Relaxed structures from a DFT study of these cases:
- Ni on Si's site in PtSi (Pnma)
- Ni on Pt's site in PtSi (Pnma)

They can include metastable forms and reference structures, such as a clean host or a free molecule. Learned potentials proposed many of the starting structures, and made any amorphous part.

A periodic cell (NiPt96Si95), relaxed in PBEsol:
192
Lattice="-11.1608 10.8233 0 11.1608 10.8233 0 0 -10.8233 -11.8373" pbc="T T T"
Si 4.615 -4.5 -11.365
Si 4.615 -0.911 -11.365
Si -0.982 6.331 -11.369
Si -0.982 9.904 -11.369
Si -0.983 -8.129 -11.337
Si -0.987 -4.513 -11.343
Si -6.582 -0.901 -11.343
Si -0.987 -0.899 -11.343
Si -6.573 2.712 -11.343
Si -0.983 2.717 -11.337
Si 4.588 2.7 -11.343
Si 4.579 6.313 -11.343
Pt -2.803 -6.304 -10.715
Pt 2.778 -6.313 -10.703
Pt -2.806 -2.706 -10.72
Pt 2.786 -2.706 -10.705
Pt -8.394 0.905 -10.703
Pt -2.803 0.892 -10.715
Pt 2.778 0.901 -10.703
Pt 2.767 4.506 -10.703
Pt 2.741 8.117 -10.719
Pt 8.354 0.965 -10.634
Pt -2.807 4.446 -10.634
Pt -2.811 8.117 -10.642
Pt -0.011 -6.323 -10.021
Pt -5.61 -2.706 -10.026
Pt -0.01 -2.706 -10.024
Pt 5.568 -2.706 -10.023
Pt -5.601 0.907 -10.021
Pt -0.011 0.912 -10.021
Pt 5.561 0.891 -10.019
Pt -5.6 4.52 -10.019
Pt -0.018 4.533 -10.015
Pt 5.56 4.505 -10.021
Pt -0.023 8.117 -10.014
Pt -0.018 11.702 -10.015
Si -3.787 -4.508 -9.397
Si 1.803 -4.507 -9.381
Si -3.787 -0.904 -9.397
Si 1.803 -0.905 -9.381
Si 7.387 -0.884 -9.364
Si -9.367 2.708 -9.377
Si -3.785 2.667 -9.353
Si 1.794 2.704 -9.377
Si 7.376 2.745 -9.353
Si -3.774 6.296 -9.364
Si 1.788 6.315 -9.381
Si 1.788 9.919 -9.381
Si -1.796 -2.706 -8.397
Si 3.79 -2.706 -8.385
Si -7.385 0.906 -8.382
Si -1.792 0.912 -8.393
Si 3.781 0.899 -8.38
Si -7.38 4.513 -8.38
Si -1.798 4.492 -8.355
Si 3.775 4.506 -8.382
Si 9.369 4.499 -8.393
Si -1.799 8.117 -8.356
Si 3.766 8.117 -8.395
Si -1.798 11.743 -8.355
Pt -5.575 -0.897 -7.759
Pt 5.585 6.309 -7.759
Pt 0.022 -4.503 -7.745
Pt 0.022 -0.908 -7.745
Pt 5.598 -0.902 -7.739
Pt -5.57 2.702 -7.737
Pt 0.011 2.711 -7.739
Pt 5.591 2.71 -7.737
Pt -5.563 6.313 -7.739
Pt 0.011 6.319 -7.733
Pt 0.011 9.916 -7.733
Pt 0.011 13.524 -7.739
Pt -2.771 -0.877 -7.117
Pt 2.805 -0.908 -7.06
Pt -8.357 2.713 -7.056
Pt 2.804 2.699 -7.056
Pt -8.355 6.319 -7.06
Pt 2.805 6.312 -7.057
Pt 8.39 6.289 -7.117
Pt 2.805 9.922 -7.057
Pt -2.783 2.675 -7.028
Pt 8.378 2.736 -7.028
Pt -2.774 6.3 -7.033
Pt -2.774 9.935 -7.033
Si 6.527 8.117 -6.452
Si 0.992 -2.706 -6.403
Si -4.588 0.884 -6.402
Si 0.978 0.893 -6.413
Si 6.572 0.909 -6.411
Si -10.183 4.518 -6.413
Si -4.589 4.502 -6.411
Si 0.987 4.508 -6.415
Si 6.573 4.527 -6.402
Si -4.583 8.117 -6.418
Si 0.995 8.117 -6.413
Si 0.987 11.726 -6.415
Si -1.017 -0.941 -5.403
Si -6.576 2.704 -5.414
Si -1.001 2.687 -5.406
Si 4.585 2.708 -5.414
Si -6.571 6.309 -5.419
Si -0.991 6.31 -5.408
Si 4.6 6.312 -5.418
Si 10.144 6.353 -5.403
Si -6.571 9.926 -5.419
Si -0.991 9.925 -5.408
Si 4.6 9.923 -5.418
Si -1.001 13.548 -5.406
Pt 8.359 8.117 -4.984
Pt 2.767 0.891 -4.784
Pt -8.393 4.52 -4.784
Pt -2.81 4.473 -4.768
Pt 2.77 4.507 -4.784
Pt -8.348 8.117 -4.787
Pt -2.807 8.117 -4.773
Pt 2.785 8.117 -4.784
Pt 2.77 11.728 -4.784
Pt -2.81 11.762 -4.768
Pt -2.822 0.807 -4.743
Pt 8.339 4.605 -4.743
Pt 0.041 -2.706 -4.13
Pt -0.029 0.893 -4.1
Pt -5.599 4.507 -4.093
Pt -0.018 4.504 -4.094
Pt 5.564 4.493 -4.11
Pt -5.59 8.117 -4.096
Pt -0.01 8.117 -4.093
Pt 5.591 8.117 -4.117
Pt -5.599 11.728 -4.093
Pt -0.018 11.731 -4.094
Pt 5.564 11.742 -4.11
Pt -0.029 15.342 -4.1
Si 1.776 -0.918 -3.459
Si -3.773 2.654 -3.458
Si 1.796 2.7 -3.46
Si -9.385 6.329 -3.459
Si -3.781 6.301 -3.462
Si 1.807 6.314 -3.46
Si -3.781 9.934 -3.462
Si 1.807 9.92 -3.46
Si 1.796 13.535 -3.46
Si -3.773 13.581 -3.458
Si 7.583 6.524 -3.33
Si 7.583 9.711 -3.33
Si -1.801 4.495 -2.458
Si 3.796 4.514 -2.465
Si -7.381 8.117 -2.461
Si -1.797 8.117 -2.46
Si 3.814 8.117 -2.474
Ni 9.194 8.117 -2.539
Si -7.386 11.726 -2.464
Si -1.801 11.74 -2.458
Si 3.796 11.721 -2.465
Si 3.775 15.332 -2.464
Si -1.801 0.833 -2.435
Si -1.801 15.402 -2.435
Pt 5.609 6.321 -1.859
Pt 5.609 9.914 -1.859
Pt 0.004 -0.887 -1.822
Pt 0.013 2.704 -1.82
Pt -5.566 6.31 -1.823
Pt 0.025 6.312 -1.823
Pt -5.566 9.925 -1.823
Pt 0.025 9.923 -1.823
Pt -5.56 13.544 -1.824
Pt 0.013 13.531 -1.82
Pt 5.601 13.514 -1.824
Pt 0.004 17.122 -1.822
Pt -2.769 2.69 -1.137
Pt 2.803 2.71 -1.141
Pt -2.771 6.308 -1.147
Pt 2.82 6.318 -1.143
Pt -8.355 9.924 -1.144
Pt -2.771 9.927 -1.147
Pt 2.82 9.917 -1.143
Pt -2.769 13.545 -1.137
Pt 2.803 13.525 -1.141
Pt 2.805 17.134 -1.144
Pt 8.317 10.003 -0.985
Pt -2.844 17.055 -0.985
Si 0.987 0.888 -0.507
Si -4.591 4.501 -0.507
Si 0.998 4.508 -0.504
Si -4.594 8.117 -0.507
Si 1.003 8.117 -0.504
Si 6.638 8.117 -0.53
Si -4.591 11.734 -0.507
Si 0.998 11.727 -0.504
Si 6.578 11.719 -0.489
Si -4.582 15.339 -0.489
Si 0.987 15.347 -0.507
Si 0.937 18.941 -0.54

A periodic cell (NiPt95Si96), relaxed in PBEsol:
192
Lattice="-11.1608 10.8233 0 11.1608 10.8233 0 0 -10.8233 -11.8373" pbc="T T T"
Si -0.992 -8.121 -11.337
Si -0.986 -4.512 -11.341
Si 4.599 -4.507 -11.348
Si -6.573 -0.903 -11.34
Si -0.986 -0.899 -11.341
Si 4.599 -0.905 -11.348
Si -6.569 2.705 -11.341
Si -0.992 2.71 -11.337
Si 4.591 2.706 -11.341
Si -0.993 6.321 -11.345
Si 4.588 6.314 -11.34
Si -0.993 9.913 -11.345
Pt -2.806 -6.308 -10.698
Pt 2.776 -6.31 -10.702
Pt -2.801 -2.706 -10.699
Pt 2.777 -2.706 -10.7
Pt -8.389 0.905 -10.702
Pt -2.806 0.896 -10.698
Pt 2.776 0.899 -10.702
Pt 8.353 0.907 -10.696
Pt -2.808 4.505 -10.696
Pt 2.772 4.507 -10.702
Pt -2.802 8.117 -10.694
Pt 2.774 8.117 -10.702
Pt -0.016 -6.32 -10.014
Pt -5.592 -2.706 -10.017
Pt -0.01 -2.706 -10.018
Pt 5.565 -2.706 -10.015
Pt -5.597 0.9 -10.014
Pt -0.016 0.909 -10.014
Pt 5.565 0.899 -10.022
Pt -5.596 4.513 -10.022
Pt -0.02 4.52 -10.017
Pt 5.564 4.511 -10.014
Pt -0.013 8.117 -10.013
Pt -0.02 11.715 -10.017
Si -3.779 -4.505 -9.371
Si 1.796 -4.51 -9.375
Si -3.779 -0.907 -9.371
Si 1.796 -0.902 -9.375
Si 7.382 -0.9 -9.373
Si -9.363 2.707 -9.377
Si -3.781 2.701 -9.375
Si 1.798 2.705 -9.377
Si 7.38 2.711 -9.375
Si -3.779 6.312 -9.373
Si 1.801 6.314 -9.375
Si 1.801 9.921 -9.375
Si -1.79 -2.706 -8.382
Si 3.779 -2.706 -8.378
Si -7.377 0.901 -8.379
Si -1.801 0.882 -8.373
Si 3.781 0.899 -8.381
Si -7.379 4.513 -8.381
Si -1.801 4.498 -8.372
Si 3.783 4.511 -8.379
Si 9.359 4.53 -8.373
Si -1.799 8.117 -8.374
Si 3.789 8.117 -8.377
Si -1.801 11.737 -8.372
Pt 0.006 -4.516 -7.739
Pt -5.556 -0.914 -7.735
Pt 0.006 -0.895 -7.739
Pt 5.595 -0.902 -7.742
Pt -5.566 2.708 -7.744
Pt 0.014 2.715 -7.741
Pt 5.594 2.703 -7.744
Pt -5.566 6.314 -7.742
Pt 0.016 6.318 -7.739
Pt 5.605 6.325 -7.735
Pt 0.016 9.917 -7.739
Pt 0.014 13.52 -7.741
Pt 2.8 -0.902 -7.054
Pt -8.356 2.709 -7.057
Pt 2.805 2.702 -7.057
Pt -8.361 6.314 -7.054
Pt -2.775 6.306 -7.05
Pt 2.812 6.314 -7.055
Pt -2.775 9.929 -7.05
Pt 2.812 9.921 -7.055
Pt -2.78 -0.947 -7.032
Pt -2.778 2.676 -7.047
Pt 8.382 2.735 -7.047
Pt 8.381 6.359 -7.032
Si 0.979 -2.706 -6.417
Si -4.594 0.898 -6.416
Si 0.98 0.902 -6.412
Si 6.572 0.904 -6.417
Si -10.181 4.51 -6.412
Si -4.589 4.508 -6.417
Si 0.991 4.513 -6.416
Si 6.567 4.514 -6.416
Si -4.59 8.117 -6.416
Si 0.999 8.117 -6.414
Si 6.644 8.117 -6.373
Si 0.991 11.722 -6.416
Si -1.024 -0.922 -5.397
Si -6.573 2.71 -5.421
Si -0.996 2.702 -5.418
Si 4.588 2.702 -5.421
Si -6.575 6.314 -5.42
Si -0.989 6.313 -5.418
Si 4.601 6.313 -5.422
Si 10.137 6.334 -5.397
Si -6.575 9.921 -5.42
Si -0.989 9.922 -5.418
Si 4.601 9.922 -5.422
Si -0.996 13.533 -5.418
Pt -2.815 0.844 -4.772
Pt 2.772 0.9 -4.783
Pt -8.389 4.512 -4.783
Pt -2.806 4.491 -4.78
Pt 2.775 4.51 -4.784
Pt 8.345 4.567 -4.772
Pt -8.403 8.117 -4.778
Pt -2.806 8.117 -4.781
Pt 2.794 8.117 -4.78
Ni 8.379 8.117 -4.796
Pt -2.806 11.744 -4.78
Pt 2.775 11.725 -4.784
Pt -0.052 -2.706 -4.108
Pt -0.024 0.903 -4.099
Pt -5.595 4.512 -4.097
Pt -0.016 4.509 -4.095
Pt 5.564 4.495 -4.1
Pt -5.602 8.117 -4.098
Pt -0.009 8.117 -4.096
Pt 5.615 8.117 -4.118
Pt -5.595 11.723 -4.097
Pt -0.016 11.726 -4.095
Pt 5.564 11.74 -4.1
Pt -0.024 15.332 -4.099
Si 1.79 -0.901 -3.459
Si -3.778 2.682 -3.461
Si 1.799 2.706 -3.459
Si -9.371 6.313 -3.459
Si -3.78 6.309 -3.46
Si 1.806 6.315 -3.459
Si 7.412 6.415 -3.496
Si 7.412 9.82 -3.496
Si -3.78 9.926 -3.46
Si 1.806 9.92 -3.459
Si 1.799 13.529 -3.459
Si -3.778 13.552 -3.461
Si 9.276 8.117 -2.572
Si -1.806 0.898 -2.456
Si -1.8 4.509 -2.461
Si 3.788 4.512 -2.463
Si -7.385 8.117 -2.461
Si -1.797 8.117 -2.463
Si 3.801 8.117 -2.471
Si -7.382 11.724 -2.463
Si -1.8 11.726 -2.461
Si 3.788 11.723 -2.463
Si -1.806 15.337 -2.456
Si 3.779 15.334 -2.463
Pt 0.005 -0.906 -1.828
Pt 0.016 2.702 -1.822
Pt -5.566 6.315 -1.824
Pt 0.02 6.312 -1.824
Pt 5.618 6.316 -1.839
Pt -5.566 9.92 -1.824
Pt 0.02 9.923 -1.824
Pt 5.618 9.919 -1.839
Pt -5.564 13.529 -1.822
Pt 0.016 13.533 -1.822
Pt 5.597 13.53 -1.822
Pt 0.005 17.141 -1.828
Pt -2.775 2.71 -1.134
Pt 2.806 2.709 -1.139
Pt -2.774 6.315 -1.137
Pt 2.819 6.318 -1.141
Pt -8.362 9.923 -1.137
Pt -2.774 9.92 -1.137
Pt 2.819 9.917 -1.141
Pt 8.39 9.913 -1.136
Pt -2.775 13.525 -1.134
Pt 2.806 13.526 -1.139
Pt -2.771 17.145 -1.136
Pt 2.799 17.135 -1.137
Si 0.986 0.894 -0.502
Si -4.589 4.512 -0.499
Si 0.993 4.509 -0.5
Si -4.588 8.117 -0.499
Si 0.998 8.117 -0.504
Si 6.578 8.117 -0.496
Si -4.589 11.723 -0.499
Si 0.993 11.726 -0.5
Si 6.582 11.72 -0.51
Si -4.579 15.339 -0.51
Si 0.986 15.341 -0.502
Si 0.983 18.941 -0.503
